Relaxed structures from a DFT study of Ru on W's site beside a vacancy of S in free-standing monolayer 2H-WS2

They can include metastable forms and reference structures, such as a clean host or a free molecule. Learned potentials proposed many of the starting structures, and made any amorphous part.

A slab (RuS71W35, charge -2, net moment 2 μB), relaxed in r2SCAN+rVV10:
107
Lattice="19.0199 0 0 -9.5099 16.4717 0 0 0 19" pbc="T T F"
S -0.002 1.714 7.932
S 3.161 1.846 7.932
S 15.858 1.846 7.934
S -1.595 4.575 7.92
S 1.592 4.574 7.92
S 9.508 12.806 7.949
S -7.865 15.524 7.882
S 7.855 15.519 7.877
S 6.338 1.84 7.983
S 9.508 1.839 8.002
S 12.679 1.84 7.984
S 4.756 4.579 7.985
S 7.924 4.576 8.007
S 11.094 4.576 8.008
S 14.261 4.578 7.985
S -3.173 7.315 7.981
S -0.002 7.34 7.954
S 3.169 7.315 7.98
S 6.338 7.318 8
S 9.509 7.318 8.006
S 12.679 7.318 8.001
S -4.753 10.059 7.99
S -1.587 10.07 7.98
S 1.583 10.07 7.98
S 4.749 10.059 7.99
S 7.92 10.06 7.989
S 11.097 10.061 7.99
S -6.321 12.796 7.958
S -3.161 12.808 7.979
S -0.002 12.814 7.984
S 3.156 12.808 7.979
S 6.316 12.794 7.958
S -4.733 15.554 7.952
S -1.581 15.561 7.987
S 1.577 15.561 7.988
S 4.729 15.554 7.953
Ru 9.502 16.301 9.314
W -1.492 2.759 9.432
W 1.49 2.758 9.431
W 3.18 0.02 9.48
W 6.333 0.004 9.536
W 12.683 0.004 9.537
W 15.839 0.017 9.48
W 4.729 2.745 9.525
W 14.288 2.744 9.526
W -3.149 5.474 9.53
W -0.001 5.485 9.487
W 3.146 5.474 9.529
W -1.583 8.233 9.532
W 1.579 8.233 9.532
W -6.338 10.989 9.543
W -3.168 10.983 9.545
W -0.002 10.982 9.543
W 3.164 10.982 9.544
W 6.334 10.988 9.542
W 9.508 10.996 9.535
W -7.911 13.739 9.487
W -4.753 13.729 9.527
W -1.585 13.727 9.545
W 1.581 13.727 9.545
W 4.748 13.728 9.526
W 7.907 13.737 9.486
W 9.508 0.005 9.554
W 7.915 2.742 9.561
W 11.102 2.742 9.562
W 6.33 5.489 9.559
W 9.508 5.491 9.569
W 12.687 5.489 9.559
W -4.748 8.229 9.553
W 4.744 8.229 9.552
W 7.921 8.238 9.56
W 11.096 8.238 9.56
S 3.044 1.844 11.034
S 15.974 1.842 11.033
S -7.971 15.638 10.989
S 7.963 15.632 10.993
S 6.304 1.828 11.105
S 9.508 1.83 11.12
S 12.713 1.828 11.105
S -1.519 4.513 11.063
S 1.516 4.512 11.063
S 4.724 4.562 11.099
S 7.913 4.572 11.123
S 11.103 4.572 11.123
S 14.294 4.562 11.099
S -3.15 7.299 11.1
S -0.002 7.297 11.076
S 3.147 7.299 11.099
S 6.329 7.321 11.118
S 9.508 7.328 11.123
S 12.687 7.321 11.119
S -4.754 10.07 11.106
S -1.585 10.059 11.101
S 1.581 10.059 11.101
S 4.75 10.07 11.106
S 7.925 10.085 11.105
S 11.092 10.085 11.105
S -6.354 12.841 11.083
S -3.177 12.817 11.1
S -0.002 12.811 11.106
S 3.172 12.817 11.1
S 6.349 12.839 11.083
S 9.508 12.858 11.059
S -4.782 15.569 11.075
S -1.597 15.559 11.106
S 1.593 15.559 11.106
S 4.778 15.569 11.074

A slab (RuS71W35, charge -1, net moment 1 μB), relaxed in HSE06:
107
Lattice="18.9535 0 0 -9.4768 16.4142 0 0 0 19" pbc="T T F"
S 0.012 1.696 7.939
S 3.183 1.84 7.935
S 15.806 1.819 7.939
S 1.599 4.545 7.93
S -1.584 4.552 7.925
S 7.8 15.445 7.873
S -7.868 15.511 7.921
S 6.328 1.836 7.992
S 9.482 1.831 8.009
S 12.639 1.829 7.99
S 4.753 4.567 7.991
S 7.905 4.564 8.014
S 11.061 4.562 8.013
S 14.217 4.556 7.992
S -3.161 7.286 7.991
S 0.002 7.302 7.966
S 3.163 7.285 7.99
S 6.323 7.296 8.009
S 9.482 7.296 8.016
S 12.638 7.294 8.009
S -4.739 10.028 8.001
S -1.583 10.029 7.991
S 1.577 10.027 7.991
S 4.732 10.017 7.999
S 7.898 10.028 8
S 11.058 10.032 8.002
S 6.287 12.738 7.97
S -6.311 12.767 7.978
S -3.154 12.763 7.992
S -0.004 12.764 7.995
S 3.141 12.755 7.988
S 9.478 12.771 7.968
S -4.711 15.5 7.959
S -1.572 15.505 7.994
S 1.569 15.501 7.995
S 4.704 15.49 7.966
Ru 9.387 16.242 9.34
W -1.481 2.733 9.428
W 1.523 2.718 9.427
W 3.19 0.041 9.489
W 6.318 0.003 9.541
W 12.634 0 9.542
W 4.729 2.744 9.533
W 14.244 2.728 9.529
W -3.136 5.447 9.535
W 0.005 5.451 9.495
W 3.146 5.45 9.536
W -1.575 8.197 9.539
W 1.577 8.196 9.54
W 9.476 10.96 9.545
W -7.891 13.723 9.505
W -4.739 13.687 9.536
W 4.724 13.671 9.534
W 7.866 13.693 9.497
W 6.315 16.403 9.487
W 9.477 0.001 9.559
W 7.898 2.737 9.565
W 11.07 2.734 9.564
W 6.319 5.473 9.565
W 9.483 5.472 9.574
W 12.649 5.468 9.563
W -4.731 8.202 9.559
W 4.732 8.197 9.56
W 7.9 8.212 9.568
W 11.061 8.212 9.568
W -3.158 10.942 9.553
W -0.003 10.937 9.55
W 3.152 10.936 9.552
W 6.312 10.938 9.551
W -6.319 10.955 9.553
W -1.581 13.68 9.552
W 1.574 13.675 9.552
S 3.067 1.844 11.049
S 15.918 1.823 11.03
S -7.957 15.63 10.98
S 7.913 15.554 11.009
S 6.297 1.823 11.106
S 9.483 1.823 11.12
S 12.673 1.819 11.105
S -1.509 4.481 11.061
S 1.523 4.477 11.056
S 14.249 4.538 11.1
S 4.72 4.551 11.104
S 7.896 4.559 11.126
S 11.072 4.556 11.125
S -3.139 7.267 11.101
S 0.002 7.258 11.079
S 3.14 7.267 11.104
S 6.314 7.297 11.123
S 9.482 7.302 11.127
S 12.648 7.294 11.122
S -4.738 10.036 11.111
S -1.579 10.017 11.105
S 1.574 10.016 11.105
S 4.732 10.027 11.112
S 7.901 10.05 11.113
S 11.053 10.054 11.112
S -6.338 12.807 11.09
S -3.168 12.773 11.104
S -0.004 12.762 11.109
S 3.157 12.765 11.106
S 6.317 12.782 11.088
S 9.473 12.822 11.067
S -4.756 15.519 11.083
S -1.587 15.505 11.109
S 1.585 15.501 11.109
S 4.752 15.507 11.075

A slab (RuS71W35, charge -2), relaxed in HSE06:
107
Lattice="18.9535 0 0 -9.4768 16.4142 0 0 0 19" pbc="T T F"
S 7.736 15.403 7.848
S 3.209 1.861 7.95
S -1.579 4.573 7.943
S 0.028 1.646 8.019
S 6.341 1.842 8.017
S 9.492 1.834 8.031
S 12.65 1.831 8.01
S 15.833 1.816 7.969
S 1.598 4.528 7.981
S 4.758 4.58 8.018
S 7.912 4.57 8.039
S 11.068 4.566 8.039
S 14.224 4.558 8.017
S -3.162 7.295 8.02
S 0 7.311 7.992
S 3.157 7.28 8.018
S 6.325 7.3 8.036
S 9.487 7.301 8.043
S 12.641 7.3 8.038
S -4.745 10.039 8.032
S -1.589 10.036 8.018
S 1.568 10.027 8.016
S 4.72 10.007 8.021
S 7.899 10.029 8.023
S 11.06 10.041 8.033
S 3.127 12.749 8.005
S 6.262 12.716 7.982
S -6.324 12.786 8.013
S -3.162 12.77 8.021
S -0.012 12.764 8.018
S 9.481 12.778 7.997
S -7.879 15.54 7.965
S -4.704 15.503 7.97
S -1.571 15.507 8.016
S 1.565 15.501 8.014
S 4.69 15.485 7.984
W -1.442 2.77 9.441
Ru 9.306 16.121 9.365
W 3.233 0.075 9.51
W 1.568 2.683 9.473
W 14.258 2.724 9.546
W -0.013 5.465 9.523
W 4.709 13.662 9.549
W 7.833 13.676 9.507
W -7.894 13.754 9.543
W 6.317 16.375 9.497
W 6.32 0.002 9.563
W 9.48 0.003 9.58
W 12.628 0.001 9.56
W 7.911 2.741 9.589
W 11.081 2.735 9.586
W 4.745 2.758 9.558
W -3.13 5.453 9.56
W 3.148 5.452 9.568
W 6.325 5.479 9.591
W 9.489 5.477 9.599
W 12.655 5.471 9.589
W -4.731 8.21 9.589
W -1.575 8.206 9.568
W 1.574 8.199 9.567
W 4.726 8.195 9.585
W 7.902 8.217 9.592
W 11.065 8.219 9.596
W -3.162 10.95 9.582
W -0.009 10.94 9.576
W 3.144 10.935 9.574
W 6.3 10.927 9.57
W -6.322 10.968 9.585
W 9.473 10.965 9.571
W -4.744 13.701 9.565
W -1.583 13.685 9.576
W 1.568 13.674 9.573
S 15.954 1.819 11.028
S -7.955 15.689 11.006
S 6.312 1.828 11.128
S 9.494 1.825 11.142
S 12.687 1.819 11.124
S 3.107 1.853 11.09
S -1.507 4.49 11.101
S 1.52 4.477 11.077
S 14.256 4.532 11.12
S 4.729 4.562 11.133
S 11.079 4.557 11.148
S -3.139 7.273 11.129
S 0 7.266 11.109
S 3.137 7.268 11.132
S 6.316 7.302 11.147
S 12.65 7.297 11.149
S -4.741 10.046 11.142
S -1.584 10.025 11.134
S 1.569 10.02 11.131
S 4.723 10.023 11.135
S 7.897 10.054 11.135
S 11.05 10.062 11.139
S -6.346 12.827 11.122
S -3.172 12.783 11.129
S -0.009 12.766 11.134
S 3.148 12.763 11.127
S 6.296 12.766 11.105
S 9.461 12.83 11.087
S -4.749 15.529 11.118
S -1.585 15.51 11.132
S 1.584 15.501 11.13
S 4.745 15.502 11.087
S 7.866 15.497 11.05
S 7.904 4.562 11.151
S 9.484 7.306 11.152

A slab (RuS71W35, charge +1, net moment 1 μB), relaxed in rev-vdW-DF2:
107
Lattice="19.0394 0 0 -9.5197 16.4886 0 0 0 19" pbc="T T F"
S 0 1.789 7.885
S 3.157 1.849 7.908
S 15.882 1.849 7.909
S -1.605 4.573 7.898
S 1.604 4.573 7.898
S 0 7.333 7.934
S -6.338 12.816 7.935
S -3.169 12.823 7.948
S 3.169 12.823 7.949
S 6.337 12.816 7.935
S 9.52 12.818 7.927
S -7.916 15.561 7.877
S -4.75 15.574 7.933
S 4.75 15.574 7.934
S 7.916 15.561 7.878
S 6.342 1.843 7.956
S 9.52 1.841 7.968
S 12.698 1.843 7.957
S 4.764 4.58 7.956
S 7.934 4.583 7.972
S 11.106 4.582 7.972
S 14.276 4.579 7.957
S -3.18 7.323 7.952
S 3.18 7.323 7.952
S 6.349 7.325 7.967
S 9.52 7.325 7.971
S 12.69 7.325 7.967
S -4.762 10.071 7.958
S -1.589 10.077 7.951
S 1.589 10.077 7.951
S 4.762 10.072 7.958
S 7.933 10.071 7.957
S 11.106 10.07 7.957
S 0 12.828 7.954
S -1.584 15.58 7.956
S 1.584 15.58 7.956
W -1.514 2.752 9.437
W 1.514 2.752 9.437
Ru 9.52 16.448 9.355
W 3.149 0.006 9.478
W 6.339 0.009 9.523
W 9.52 0.005 9.537
W 12.701 0.008 9.524
W 15.891 0.005 9.479
W 4.734 2.746 9.522
W 7.925 2.749 9.543
W 11.114 2.749 9.544
W 14.306 2.746 9.524
W -3.162 5.481 9.521
W 0 5.47 9.48
W 3.162 5.481 9.52
W 6.341 5.494 9.543
W 9.52 5.496 9.55
W 12.699 5.494 9.544
W -4.758 8.24 9.537
W -1.587 8.237 9.52
W 1.587 8.237 9.52
W 4.758 8.24 9.537
W 7.933 8.246 9.543
W 11.107 8.246 9.543
W -6.351 10.998 9.528
W -3.175 10.993 9.528
W 0 10.991 9.526
W 3.175 10.993 9.529
W 6.351 10.998 9.529
W 9.52 11.002 9.523
W -4.763 13.744 9.514
W -1.589 13.744 9.528
W 1.589 13.744 9.529
W 4.763 13.744 9.514
W -7.931 13.764 9.485
W 7.931 13.764 9.486
S 3.065 1.834 11.046
S 15.975 1.834 11.047
S -8 15.661 11.002
S 8 15.661 11.003
S 6.318 1.831 11.106
S 9.52 1.833 11.117
S 12.721 1.831 11.107
S -1.535 4.519 11.062
S 1.535 4.519 11.061
S 4.739 4.57 11.105
S 7.926 4.578 11.122
S 11.113 4.579 11.123
S 14.301 4.57 11.106
S -3.16 7.313 11.101
S 0 7.297 11.079
S 3.16 7.313 11.101
S 6.341 7.329 11.118
S 9.52 7.332 11.122
S 12.698 7.329 11.119
S -4.762 10.081 11.106
S -1.586 10.069 11.099
S 1.586 10.069 11.1
S 4.762 10.081 11.106
S 7.937 10.091 11.109
S 11.103 10.091 11.109
S -3.181 12.831 11.1
S 0 12.825 11.102
S 3.181 12.831 11.1
S -6.362 12.852 11.087
S 6.362 12.852 11.087
S 9.52 12.863 11.071
S -4.79 15.586 11.076
S -1.596 15.577 11.104
S 1.596 15.577 11.105
S 4.79 15.586 11.077

A slab (RuS161W80, charge +1, net moment 1 μB), relaxed in r2SCAN+rVV10:
242
Lattice="28.5298 0 0 -14.2649 24.7075 0 0 0 19" pbc="T T F"
S 0 1.787 7.883
S 3.154 1.846 7.903
S 25.376 1.846 7.903
S -1.602 4.571 7.892
S 1.602 4.571 7.892
S 0 7.328 7.937
S -11.082 21.038 7.933
S 11.083 21.038 7.933
S 14.265 21.042 7.92
S -12.658 23.78 7.866
S -9.497 23.792 7.933
S 9.497 23.792 7.933
S 12.658 23.78 7.866
S 6.335 1.84 7.961
S 9.509 1.837 7.99
S 12.68 1.836 8.002
S 15.85 1.835 8.002
S 19.021 1.837 7.99
S 22.195 1.84 7.961
S 4.76 4.575 7.959
S 7.927 4.578 7.987
S 11.096 4.578 8.003
S 14.265 4.578 8.008
S 17.434 4.578 8.003
S 20.603 4.578 7.987
S 23.77 4.575 7.959
S -3.177 7.317 7.959
S 3.177 7.317 7.959
S 6.344 7.32 7.984
S 9.512 7.32 8.001
S 12.681 7.321 8.009
S 15.849 7.321 8.009
S 19.017 7.32 8.001
S 22.185 7.32 7.984
S -4.76 10.064 7.983
S -1.588 10.069 7.967
S 1.588 10.069 7.967
S 4.76 10.064 7.983
S 7.928 10.064 7.996
S 11.097 10.063 8.005
S 14.265 10.063 8.007
S 17.433 10.063 8.005
S 20.602 10.064 7.997
S -6.343 12.809 7.992
S -3.173 12.812 7.985
S 0 12.813 7.981
S 3.173 12.812 7.985
S 6.343 12.809 7.992
S 9.512 12.808 7.997
S 12.68 12.807 7.999
S 15.849 12.807 7.999
S 19.018 12.807 7.997
S -7.926 15.553 7.988
S -4.756 15.555 7.989
S -1.586 15.558 7.989
S 1.586 15.558 7.989
S 4.756 15.556 7.989
S 7.926 15.553 7.988
S 11.095 15.551 7.985
S 14.265 15.55 7.983
S 17.435 15.551 7.985
S -9.508 18.297 7.971
S -6.338 18.3 7.982
S -3.169 18.303 7.989
S 0 18.304 7.992
S 3.169 18.303 7.989
S 6.338 18.3 7.982
S 9.508 18.297 7.971
S 12.679 18.295 7.96
S 15.851 18.295 7.96
S -7.916 21.044 7.961
S -4.751 21.049 7.983
S 4.751 21.049 7.983
S 7.916 21.044 7.961
S -1.584 21.051 7.993
S 1.584 21.051 7.993
S -6.334 23.798 7.971
S -3.168 23.798 7.992
S 0 23.798 7.998
S 3.168 23.798 7.992
S 6.334 23.798 7.971
Ru 14.265 24.659 9.326
W -1.513 2.753 9.416
W 1.513 2.753 9.416
W 3.145 0.003 9.46
W 6.328 0.008 9.517
W 9.503 0.004 9.547
W 19.027 0.004 9.547
W 22.202 0.008 9.517
W 25.385 0.003 9.459
W 4.724 2.742 9.509
W 7.909 2.745 9.543
W 20.621 2.745 9.543
W 23.806 2.742 9.509
W -3.156 5.472 9.508
W 0 5.462 9.465
W 3.156 5.472 9.508
W 6.33 5.485 9.54
W 22.2 5.485 9.541
W -4.749 8.226 9.539
W -1.584 8.224 9.515
W 1.584 8.224 9.515
W 4.749 8.226 9.539
W -3.169 10.975 9.541
W 0 10.974 9.533
W 3.169 10.975 9.541
W -1.585 13.723 9.547
W 1.585 13.723 9.547
W -9.513 16.476 9.545
W -6.343 16.473 9.549
W 6.343 16.473 9.549
W 9.513 16.476 9.545
W 12.682 16.478 9.539
W 15.848 16.478 9.539
W -11.102 19.227 9.519
W -7.93 19.222 9.534
W -4.758 19.22 9.547
W 4.758 19.22 9.547
W 7.93 19.222 9.534
W 11.102 19.227 9.519
W 14.265 19.231 9.508
W -12.677 21.988 9.464
W -9.516 21.968 9.503
W -6.346 21.967 9.534
W 6.346 21.967 9.534
W 9.516 21.968 9.503
W 12.677 21.988 9.464
W 12.677 0.003 9.561
W 15.852 0.003 9.561
W 11.089 2.747 9.562
W 14.265 2.747 9.568
W 17.441 2.747 9.562
W 9.504 5.489 9.561
W 12.678 5.491 9.571
W 15.852 5.491 9.571
W 19.026 5.489 9.561
W 7.921 8.232 9.557
W 11.093 8.235 9.569
W 14.265 8.236 9.572
W 17.437 8.235 9.569
W 20.609 8.232 9.558
W -6.338 10.977 9.554
W 6.338 10.977 9.554
W 9.509 10.98 9.563
W 12.68 10.981 9.567
W 15.85 10.981 9.567
W 19.021 10.98 9.563
W -7.926 13.726 9.556
W -4.756 13.724 9.552
W 4.756 13.724 9.552
W 7.926 13.726 9.556
W 11.096 13.728 9.557
W 14.265 13.729 9.557
W 17.434 13.728 9.557
W -3.171 16.472 9.552
W 0 16.471 9.552
W 3.171 16.472 9.552
W -1.586 19.219 9.554
W 1.586 19.219 9.554
W -3.173 21.966 9.552
W 0 21.965 9.558
W 3.173 21.966 9.552
S 3.053 1.829 11.015
S 25.476 1.829 11.015
S -1.531 4.51 11.033
S 1.531 4.51 11.033
S 14.265 21.093 11.039
S -12.749 23.883 10.967
S 12.749 23.883 10.967
S 6.299 1.828 11.086
S 9.491 1.83 11.113
S 12.674 1.83 11.126
S 15.856 1.83 11.126
S 19.039 1.83 11.113
S 22.231 1.828 11.086
S 4.726 4.559 11.083
S 7.906 4.569 11.111
S 11.086 4.574 11.128
S 14.265 4.575 11.133
S 17.444 4.574 11.128
S 20.624 4.569 11.111
S 23.804 4.558 11.083
S -3.151 7.295 11.083
S 0 7.281 11.057
S 3.151 7.295 11.083
S 6.325 7.311 11.109
S 9.501 7.317 11.126
S 12.677 7.32 11.134
S 15.853 7.32 11.134
S 19.029 7.317 11.126
S 22.205 7.311 11.109
S -1.58 10.046 11.091
S 1.58 10.046 11.091
S -4.746 10.054 11.107
S 4.746 10.054 11.107
S 7.919 10.063 11.121
S 11.092 10.067 11.13
S 14.265 10.069 11.132
S 17.438 10.067 11.13
S 20.611 10.063 11.121
S -6.338 12.809 11.116
S -3.167 12.803 11.109
S 0 12.799 11.104
S 3.168 12.803 11.109
S 6.338 12.809 11.116
S 9.51 12.815 11.122
S 12.68 12.818 11.124
S 15.85 12.818 11.124
S 19.02 12.815 11.122
S -7.93 15.563 11.113
S -4.757 15.557 11.113
S -1.586 15.553 11.113
S 1.586 15.553 11.113
S 4.757 15.557 11.113
S 7.93 15.563 11.113
S 11.099 15.569 11.11
S 14.265 15.571 11.108
S 17.43 15.569 11.11
S -9.522 18.319 11.095
S -6.35 18.309 11.106
S -3.175 18.304 11.113
S 0 18.302 11.116
S 3.175 18.304 11.113
S 6.35 18.309 11.106
S 9.522 18.319 11.095
S 12.688 18.326 11.085
S 15.842 18.326 11.085
S -1.589 21.049 11.117
S 1.589 21.049 11.117
S -11.117 21.081 11.06
S -7.944 21.06 11.087
S -4.767 21.053 11.107
S 4.767 21.053 11.107
S 7.944 21.06 11.087
S 11.117 21.081 11.06
S -9.548 23.807 11.051
S -6.363 23.798 11.095
S -3.181 23.795 11.116
S 0 23.794 11.122
S 3.181 23.795 11.116
S 6.363 23.798 11.095
S 9.548 23.807 11.051

A slab (RuS71W35), relaxed in rev-vdW-DF2:
107
Lattice="19.0394 0 0 -9.5197 16.4886 0 0 0 19" pbc="T T F"
S 0 1.756 7.871
S 3.153 1.848 7.923
S 15.887 1.848 7.925
S -1.6 4.576 7.897
S 1.599 4.576 7.897
S 0 7.347 7.929
S -6.331 12.811 7.937
S 6.33 12.811 7.938
S 9.52 12.815 7.924
S -7.889 15.552 7.866
S -4.743 15.575 7.939
S 4.743 15.575 7.94
S 7.888 15.551 7.866
S 6.342 1.842 7.966
S 9.52 1.841 7.985
S 12.698 1.842 7.967
S 4.762 4.578 7.965
S 7.933 4.58 7.986
S 11.107 4.58 7.987
S 14.277 4.578 7.967
S -3.178 7.322 7.958
S 3.178 7.322 7.957
S 6.347 7.323 7.977
S 9.52 7.322 7.983
S 12.692 7.323 7.977
S -4.759 10.069 7.965
S -1.589 10.082 7.956
S 1.589 10.082 7.956
S 4.759 10.07 7.966
S 7.931 10.067 7.964
S 11.108 10.067 7.964
S -3.166 12.825 7.957
S 0 12.832 7.964
S 3.166 12.825 7.958
S -1.582 15.582 7.969
S 1.583 15.582 7.969
Ru 9.519 16.391 9.317
W -1.469 2.768 9.434
W 1.469 2.768 9.433
W 3.158 0.007 9.479
W 6.339 0.007 9.534
W 12.7 0.008 9.535
W 15.882 0.007 9.481
W 4.732 2.746 9.526
W 14.308 2.746 9.528
W -3.154 5.478 9.525
W 0 5.487 9.476
W 3.154 5.478 9.524
W -4.755 8.239 9.544
W -1.585 8.241 9.522
W 1.585 8.241 9.522
W 4.755 8.239 9.544
W -6.348 10.997 9.533
W -3.173 10.994 9.535
W 0 10.994 9.533
W 3.173 10.994 9.535
W 6.348 10.996 9.533
W 9.52 11.001 9.525
W -4.762 13.745 9.52
W -1.588 13.746 9.539
W 1.588 13.746 9.539
W 4.762 13.745 9.521
W -7.927 13.762 9.478
W 7.928 13.762 9.479
W 9.52 0.005 9.551
W 7.923 2.747 9.557
W 11.117 2.747 9.558
W 6.337 5.494 9.553
W 9.52 5.494 9.563
W 12.702 5.494 9.554
W 7.931 8.245 9.552
W 11.108 8.245 9.552
S 3.04 1.846 11.042
S 16 1.846 11.043
S -8.006 15.662 10.986
S 8.006 15.662 10.987
S 6.311 1.831 11.118
S 9.52 1.833 11.13
S 12.728 1.831 11.119
S -1.513 4.523 11.072
S 1.514 4.523 11.071
S 4.73 4.567 11.111
S 7.923 4.579 11.133
S 11.116 4.579 11.134
S 14.31 4.567 11.112
S -3.154 7.309 11.105
S 0 7.304 11.079
S 3.154 7.309 11.105
S 6.338 7.329 11.126
S 9.52 7.333 11.131
S 12.702 7.329 11.127
S -4.76 10.081 11.112
S -1.585 10.07 11.104
S 1.585 10.07 11.105
S 4.76 10.081 11.112
S 7.937 10.093 11.112
S 11.103 10.093 11.112
S -3.182 12.831 11.107
S 0 12.825 11.112
S 3.182 12.831 11.108
S -6.365 12.853 11.088
S 6.365 12.853 11.088
S 9.52 12.868 11.066
S -4.791 15.586 11.083
S -1.597 15.576 11.117
S 1.597 15.576 11.117
S 4.791 15.586 11.084

A slab (RuS161W80), relaxed in r2SCAN+rVV10:
242
Lattice="28.5298 0 0 -14.2649 24.7075 0 0 0 19" pbc="T T F"
S -12.63 23.769 7.846
S 12.63 23.769 7.846
S 0 1.753 7.857
S 3.149 1.845 7.912
S 25.381 1.845 7.912
S -1.598 4.574 7.885
S 1.598 4.574 7.885
S 0 7.344 7.926
S -11.074 21.033 7.931
S 11.074 21.033 7.931
S 14.265 21.038 7.909
S -9.487 23.792 7.935
S 9.487 23.792 7.935
S 6.336 1.839 7.97
S 9.509 1.836 8.009
S 12.68 1.835 8.025
S 15.85 1.835 8.025
S 19.021 1.836 8.009
S 22.194 1.839 7.97
S 4.759 4.574 7.965
S 7.926 4.577 8.003
S 11.095 4.576 8.024
S 14.265 4.576 8.03
S 17.435 4.576 8.023
S 20.604 4.577 8.003
S 23.771 4.574 7.965
S -3.177 7.318 7.961
S 3.177 7.318 7.961
S 6.343 7.318 7.994
S 9.511 7.318 8.018
S 12.68 7.318 8.028
S 15.849 7.318 8.028
S 19.018 7.318 8.017
S 22.186 7.318 7.994
S -4.759 10.064 7.991
S -1.589 10.076 7.97
S 1.589 10.076 7.97
S 4.759 10.064 7.991
S 7.927 10.062 8.009
S 11.096 10.061 8.02
S 14.265 10.06 8.024
S 17.434 10.061 8.02
S 20.602 10.062 8.009
S -6.342 12.809 8.003
S -3.173 12.816 7.993
S 0 12.82 7.988
S 3.173 12.816 7.993
S 6.342 12.809 8.003
S 9.51 12.806 8.009
S 12.68 12.804 8.011
S 15.85 12.804 8.011
S 19.019 12.806 8.009
S 11.093 15.549 7.993
S 14.265 15.548 7.991
S 17.437 15.549 7.994
S -7.923 15.552 7.999
S -4.754 15.558 8.001
S -1.585 15.562 8
S 1.585 15.562 8
S 4.754 15.558 8.001
S 7.923 15.552 7.998
S -9.503 18.295 7.978
S -6.334 18.3 7.994
S -3.167 18.305 8.004
S 0 18.307 8.008
S 3.167 18.305 8.004
S 6.334 18.3 7.993
S 9.503 18.295 7.978
S 12.676 18.292 7.961
S 15.854 18.292 7.961
S -7.91 21.044 7.971
S 7.91 21.044 7.97
S -4.748 21.05 7.999
S -1.583 21.053 8.012
S 1.583 21.053 8.012
S 4.748 21.05 7.999
S -6.33 23.798 7.986
S -3.166 23.799 8.012
S 0 23.799 8.02
S 3.166 23.799 8.012
S 6.33 23.798 7.986
Ru 14.265 24.601 9.281
W -1.463 2.768 9.404
W 1.463 2.768 9.405
W 3.153 0.005 9.455
W 6.328 0.007 9.527
W 22.202 0.007 9.526
W 25.377 0.005 9.455
W 4.721 2.743 9.51
W 23.809 2.743 9.509
W -3.148 5.469 9.507
W 0 5.481 9.454
W 3.149 5.469 9.508
W -4.745 8.226 9.545
W -1.582 8.229 9.513
W 1.582 8.229 9.513
W 4.745 8.226 9.545
W -3.168 10.978 9.547
W 0 10.978 9.536
W 3.168 10.978 9.547
W 12.681 16.478 9.544
W 15.849 16.478 9.544
W -11.099 19.226 9.52
W -7.928 19.222 9.543
W 7.928 19.222 9.543
W 11.099 19.226 9.52
W 14.265 19.231 9.504
W -12.674 21.986 9.451
W -9.514 21.968 9.507
W -6.345 21.967 9.548
W 6.345 21.967 9.547
W 9.514 21.968 9.507
W 12.674 21.986 9.45
W 9.502 0.003 9.566
W 12.677 0.003 9.582
W 15.852 0.003 9.582
W 19.027 0.003 9.565
W 7.904 2.743 9.559
W 11.087 2.746 9.583
W 14.265 2.746 9.59
W 17.443 2.746 9.582
W 20.625 2.743 9.559
W 6.324 5.485 9.551
W 9.501 5.487 9.579
W 12.677 5.489 9.591
W 15.853 5.489 9.591
W 19.029 5.487 9.578
W 22.205 5.485 9.551
W 7.917 8.231 9.571
W 11.091 8.233 9.586
W 14.265 8.234 9.591
W 17.439 8.233 9.586
W 20.612 8.231 9.571
W -6.336 10.977 9.564
W 6.336 10.977 9.564
W 9.507 10.979 9.576
W 12.679 10.98 9.582
W 15.851 10.98 9.582
W 19.022 10.979 9.576
W -7.924 13.726 9.566
W -4.755 13.726 9.562
W -1.585 13.726 9.556
W 1.585 13.726 9.556
W 4.755 13.726 9.561
W 7.924 13.726 9.566
W 11.095 13.728 9.567
W 14.265 13.729 9.567
W 17.435 13.728 9.567
W -9.512 16.475 9.553
W -6.341 16.474 9.56
W -3.171 16.473 9.565
W 0 16.473 9.565
W 3.171 16.473 9.564
W 6.341 16.474 9.56
W 9.512 16.475 9.553
W -4.757 19.22 9.562
W -1.586 19.22 9.571
W 1.586 19.22 9.571
W 4.757 19.22 9.561
W -3.173 21.966 9.571
W 0 21.966 9.578
W 3.173 21.966 9.571
S -12.754 23.883 10.944
S 12.754 23.883 10.944
S 3.024 1.841 11.005
S 25.505 1.841 11.005
S -1.507 4.512 11.036
S 1.507 4.512 11.036
S 14.265 21.098 11.027
S 6.287 1.827 11.098
S 9.485 1.83 11.131
S 12.672 1.83 11.148
S 15.858 1.83 11.148
S 19.045 1.83 11.131
S 22.243 1.827 11.097
S 4.713 4.555 11.087
S 7.898 4.569 11.126
S 11.082 4.573 11.147
S 17.448 4.573 11.147
S 20.632 4.569 11.125
S 23.816 4.555 11.087
S -3.143 7.29 11.084
S 0 7.287 11.053
S 3.143 7.29 11.084
S 6.317 7.31 11.119
S 9.496 7.317 11.141
S 19.034 7.317 11.141
S 22.212 7.31 11.119
S -1.579 10.046 11.093
S 1.579 10.046 11.093
S -4.742 10.053 11.114
S 4.742 10.053 11.114
S 7.915 10.063 11.133
S 11.09 10.068 11.144
S 14.265 10.07 11.147
S 17.44 10.068 11.144
S 20.615 10.062 11.133
S -6.336 12.809 11.126
S -3.166 12.803 11.117
S 0 12.8 11.111
S 3.166 12.803 11.117
S 6.336 12.809 11.126
S 9.508 12.816 11.132
S 12.68 12.82 11.135
S 15.85 12.82 11.135
S 19.022 12.816 11.132
S -7.929 15.564 11.122
S -4.757 15.557 11.124
S -1.585 15.553 11.124
S 1.586 15.553 11.124
S 4.757 15.557 11.124
S 7.929 15.564 11.122
S 11.1 15.571 11.117
S 14.265 15.574 11.114
S 17.43 15.571 11.117
S -9.524 18.32 11.101
S -6.351 18.309 11.118
S -3.175 18.303 11.128
S 0 18.301 11.131
S 3.175 18.303 11.128
S 6.351 18.309 11.117
S 9.524 18.32 11.101
S 12.689 18.33 11.085
S 15.841 18.33 11.085
S -1.59 21.049 11.136
S 1.59 21.049 11.136
S -11.122 21.083 11.057
S -7.947 21.06 11.095
S -4.769 21.052 11.122
S 4.769 21.052 11.122
S 7.947 21.06 11.095
S 11.122 21.083 11.057
S -9.552 23.808 11.055
S -6.367 23.798 11.109
S -3.183 23.794 11.136
S 0 23.793 11.144
S 3.183 23.794 11.135
S 6.367 23.798 11.109
S 9.552 23.808 11.055
S 14.265 4.575 11.154
S 12.675 7.321 11.152
S 15.854 7.321 11.152
